Relaxed structures: P21/m PbTi3O7(100) on Immm Rb2PtS2(001)

2 cells of PbTi3O7(100) on 3 of Rb2PtS2(001), with [010] along [010]; the film is strained by +1.9% and −4.6% in the plane and +1.7% along its normal. The learned potential PET-MAD placed the film on the substrate, for up to three pairs of terminations. DFT then relaxed up to 6 Å on each side of the interface, with the rest of the substrate held and the rest of the film rigid, and the same atoms of each slab alone.

The interface (84 O, 12 Pb, 15 Pt, 30 Rb, 30 S and 36 Ti atoms), relaxed in r2SCAN+rVV10:
207
Lattice="0 7.2623 0 -10.9245 0 0 0 0 57.6" pbc="T T F"
Rb -9.104 3.635 6.692
Rb -5.463 3.635 6.692
Rb -1.821 3.635 6.692
Pt -9.11 0.001 8.355
Pt -5.469 0.001 8.355
Pt -1.827 0.001 8.355
S -7.288 1.522 8.353
S -3.646 1.522 8.353
S -0.005 1.522 8.353
S -7.291 5.741 8.353
S -3.649 5.741 8.353
S -0.008 5.741 8.353
Rb -9.111 3.631 10.31
Rb -5.469 3.631 10.31
Rb -1.827 3.631 10.31
Rb -10.923 7.261 11.389
Rb -7.282 7.261 11.389
Rb -3.64 7.261 11.389
S -9.104 2.104 13.288
S -5.462 2.104 13.288
S -1.821 2.104 13.288
Pt -7.283 3.631 13.288
Pt -3.642 3.631 13.288
Pt 0 3.631 13.288
S -9.104 5.158 13.288
S -5.462 5.158 13.288
S -1.821 5.158 13.288
Rb -7.283 0 15.166
Rb -3.642 0 15.166
Rb 0 0 15.166
Rb -9.104 3.631 16.306
Rb -5.462 3.631 16.306
Rb -1.821 3.631 16.306
Pt -9.104 0 18.184
Pt -5.462 0 18.184
Pt -1.821 0 18.184
S -7.283 1.527 18.184
S -3.642 1.527 18.184
S 0 1.527 18.184
S -7.283 5.736 18.184
S -3.642 5.736 18.184
S 0 5.736 18.184
Rb -9.104 3.631 20.062
Rb -5.462 3.631 20.062
Rb -1.821 3.631 20.062
Rb -7.283 0 21.202
Rb -3.642 0 21.202
Rb 0 0 21.202
S -9.104 2.104 23.08
S -5.462 2.104 23.08
S -1.821 2.104 23.08
Pt -7.283 3.631 23.08
Pt -3.642 3.631 23.08
Pt 0 3.631 23.08
S -9.104 5.158 23.08
S -5.462 5.158 23.08
S -1.821 5.158 23.08
Rb -7.273 0.019 24.936
Rb -3.629 0.017 24.933
Rb -0.016 0.013 24.949
Rb -1.815 3.667 26.052
Rb -9.088 3.688 26.171
Rb -5.457 3.69 26.16
Pt -5.456 0.017 27.876
S -10.907 1.606 27.92
S -3.661 1.558 27.91
Pt -9.084 0.108 27.97
Pt -1.812 0.074 27.99
S -7.242 1.592 27.988
S -10.902 5.827 28.024
S -7.307 5.789 28.019
S -3.614 5.796 27.951
Rb -1.816 3.615 29.626
Rb -5.511 4.363 30.413
Pb -9.112 2.388 30.451
Pb -9.284 6.122 30.613
Rb -5.434 0.785 30.858
O -10.746 0.843 31.329
O -10.751 4.267 31.362
O -7.973 0.86 31.889
O -7.848 4.303 31.9
O -2.586 0.781 32.431
O -2.51 4.376 32.386
O -4.733 6.103 32.525
O -4.747 2.694 32.568
Ti -0.508 0.777 32.918
Ti -3.041 6.195 32.893
Ti -3.061 2.591 32.963
Ti -0.476 4.375 32.962
O -0.969 6.214 33.292
O -0.999 2.574 33.388
Ti -7.836 4.388 33.64
Ti -7.885 0.778 33.66
O -9.794 0.765 33.901
O -9.753 4.414 33.908
O -7.405 6.227 33.93
O -5.777 0.771 34.139
O -7.424 2.572 34.056
O -5.824 4.4 34.282
Ti -5.521 2.584 34.546
Ti -5.502 6.22 34.513
O -3.377 6.21 34.709
O -3.396 2.585 34.77
O -1.215 0.765 35.221
O -1.21 4.405 35.203
Ti -1.564 2.586 35.617
Ti -1.579 6.217 35.614
O -8.217 0.746 35.884
Ti -9.986 0.767 35.902
O -10.528 2.591 35.934
Ti -9.966 4.409 35.904
O -8.203 4.427 35.921
O -10.543 6.218 35.936
O -5.651 2.557 36.387
O -5.643 6.245 36.352
O -2.058 2.586 37.294
O -2.058 6.217 37.294
Pb -4.416 0.803 37.563
Pb -7.669 2.575 37.612
Pb -4.416 4.434 37.563
Pb -7.669 6.207 37.612
O -10.025 0.789 37.882
O -10.025 4.42 37.882
O -6.461 0.773 38.704
O -6.461 4.404 38.704
O -1.565 0.786 39.263
O -3.86 2.565 39.262
Ti -2.057 2.608 39.255
O -1.565 4.417 39.263
O -3.86 6.196 39.262
Ti -2.057 6.239 39.255
Ti -10.448 0.784 39.603
Ti -10.448 4.415 39.603
O -0.018 2.598 39.972
O -0.018 6.229 39.972
O -8.73 0.765 40.453
Ti -6.772 0.771 40.543
O -8.73 4.397 40.453
Ti -6.772 4.402 40.543
O -6.373 2.591 40.757
O -6.373 6.223 40.757
O -4.754 0.781 41.047
O -4.754 4.412 41.047
Ti -4.359 2.602 41.263
Ti -4.359 6.233 41.263
O -2.396 2.604 41.352
O -2.396 6.235 41.352
O -0.186 0.773 41.829
O -0.186 4.405 41.829
Ti -0.682 2.59 42.201
Ti -0.682 6.221 42.201
O -7.268 0.806 42.542
O -9.561 2.585 42.544
O -7.268 4.437 42.542
O -9.561 6.216 42.544
Ti -9.072 0.763 42.55
Ti -9.072 4.394 42.55
O -4.669 2.602 43.101
O -4.669 6.233 43.101
O -1.104 2.586 43.923
O -1.104 6.217 43.923
Pb -3.462 0.803 44.191
Pb -6.715 2.575 44.241
Pb -3.462 4.434 44.191
Pb -6.715 6.207 44.241
O -9.07 0.789 44.511
O -9.07 4.42 44.511
O -5.5 0.787 45.393
O -5.5 4.418 45.393
O -0.568 0.78 45.844
O -0.568 4.411 45.844
O -2.883 2.599 45.899
Ti -1.085 2.598 45.88
O -2.883 6.23 45.899
Ti -1.085 6.229 45.88
Ti -9.524 0.781 46.2
Ti -9.524 4.412 46.2
O -9.921 2.597 46.581
O -9.921 6.228 46.581
O -7.752 0.782 47.087
O -7.752 4.413 47.087
Ti -5.69 0.782 47.265
Ti -5.69 4.413 47.265
O -5.301 2.599 47.453
O -5.301 6.23 47.453
O -3.717 0.784 47.773
O -3.717 4.415 47.773
O -1.342 2.596 47.856
O -1.342 6.227 47.856
Ti -3.286 2.599 47.956
Ti -3.286 6.23 47.956
O -10.164 0.781 48.47
O -10.164 4.412 48.47
Ti -10.631 2.595 48.872
Ti -10.631 6.226 48.872
Ti -8.044 0.783 48.956
Ti -8.044 4.414 48.956
O -6.344 0.783 49.172
O -6.344 4.414 49.172
O -8.606 2.599 49.409
O -8.606 6.23 49.409
O -3.185 2.602 49.791
O -3.185 6.233 49.791
O -0.515 2.588 50.426
O -0.515 6.219 50.426
Pb -2.213 0.792 50.888
Pb -2.213 4.423 50.888

The strained slab of P21/m PbTi3O7(100) alone (84 O, 12 Pb and 36 Ti atoms), relaxed in r2SCAN+rVV10:
132
Lattice="0 7.2623 0 -10.9245 0 0 0 0 33.6" pbc="T T F"
Pb -8.925 2.616 6.806
Pb -8.925 6.247 6.807
O -10.616 0.802 7.274
O -10.615 4.432 7.274
O -7.95 0.799 7.9
O -7.95 4.431 7.9
O -2.515 0.801 8.298
O -2.515 4.433 8.298
O -4.778 2.616 8.516
O -4.778 6.247 8.516
Ti -3.081 2.617 8.743
Ti -3.081 6.248 8.743
Ti -0.496 0.802 8.827
Ti -0.496 4.433 8.827
O -0.963 2.617 9.235
O -0.962 6.248 9.234
Ti -7.843 0.801 9.736
Ti -7.843 4.432 9.736
O -9.783 0.803 9.843
O -9.783 4.434 9.843
O -7.403 2.616 9.905
O -7.403 6.247 9.906
O -5.827 0.8 10.248
O -5.827 4.431 10.248
Ti -5.436 2.616 10.431
Ti -5.436 6.248 10.431
O -3.372 2.617 10.608
O -3.371 6.247 10.608
O -1.209 0.802 11.116
O -1.209 4.433 11.116
Ti -1.603 2.617 11.5
Ti -1.603 6.248 11.5
Ti -10.033 0.802 11.816
O -8.233 0.8 11.796
Ti -10.033 4.433 11.816
O -8.233 4.431 11.796
O -10.559 2.619 11.85
O -10.559 6.25 11.85
O -5.621 2.613 12.3
O -5.621 6.244 12.3
O -2.053 2.612 13.191
O -2.053 6.243 13.191
Pb -4.411 0.828 13.46
Pb -7.664 2.601 13.509
Pb -4.411 4.459 13.46
Pb -7.664 6.232 13.509
O -10.02 0.814 13.779
O -10.02 4.445 13.779
O -6.455 0.798 14.602
O -6.455 4.429 14.602
O -1.56 0.811 15.16
O -3.854 2.59 15.159
Ti -2.052 2.633 15.152
O -1.56 4.443 15.16
O -3.854 6.221 15.159
Ti -2.052 6.264 15.152
Ti -10.443 0.809 15.5
Ti -10.443 4.44 15.5
O -0.013 2.624 15.87
O -0.013 6.255 15.87
O -8.725 0.791 16.35
O -8.725 4.422 16.35
Ti -6.767 0.797 16.44
Ti -6.767 4.428 16.44
O -6.367 2.617 16.654
O -6.367 6.248 16.654
O -4.748 0.806 16.944
O -4.748 4.437 16.944
Ti -4.354 2.627 17.16
O -2.391 2.629 17.249
Ti -4.354 6.259 17.16
O -2.391 6.26 17.249
O -0.18 0.799 17.727
O -0.18 4.43 17.727
Ti -0.677 2.615 18.099
Ti -0.677 6.246 18.099
Ti -9.067 0.789 18.447
O -7.263 0.831 18.439
O -9.556 2.61 18.441
Ti -9.067 4.42 18.447
O -7.263 4.462 18.439
O -9.556 6.241 18.441
O -4.664 2.627 18.998
O -4.664 6.258 18.998
O -1.099 2.612 19.82
O -1.099 6.243 19.82
Pb -3.457 0.828 20.089
Pb -6.71 2.601 20.138
Pb -3.457 4.459 20.089
Pb -6.71 6.232 20.138
O -9.065 0.814 20.408
O -9.065 4.445 20.408
O -5.495 0.812 21.29
O -5.495 4.444 21.29
O -0.563 0.806 21.741
O -0.563 4.437 21.741
O -2.878 2.624 21.796
Ti -1.08 2.624 21.778
O -2.878 6.256 21.796
Ti -1.08 6.255 21.778
Ti -9.519 0.807 22.097
Ti -9.519 4.438 22.097
O -9.916 2.623 22.478
O -9.916 6.254 22.478
O -7.747 0.808 22.984
O -7.747 4.439 22.984
Ti -5.685 0.807 23.162
Ti -5.685 4.438 23.162
O -5.295 2.624 23.35
O -5.295 6.255 23.35
O -3.712 0.809 23.67
O -3.712 4.44 23.67
O -1.337 2.622 23.753
O -1.337 6.253 23.753
Ti -3.281 2.624 23.853
Ti -3.281 6.255 23.853
O -10.159 0.807 24.367
O -10.159 4.438 24.367
Ti -10.626 2.621 24.769
Ti -10.626 6.252 24.769
Ti -8.039 0.808 24.853
Ti -8.039 4.44 24.853
O -6.339 0.808 25.069
O -6.339 4.439 25.069
O -8.601 2.624 25.306
O -8.601 6.255 25.306
O -3.18 2.627 25.689
O -3.18 6.258 25.689
O -0.51 2.614 26.323
O -0.51 6.245 26.323
Pb -2.208 0.818 26.785
Pb -2.208 4.449 26.785
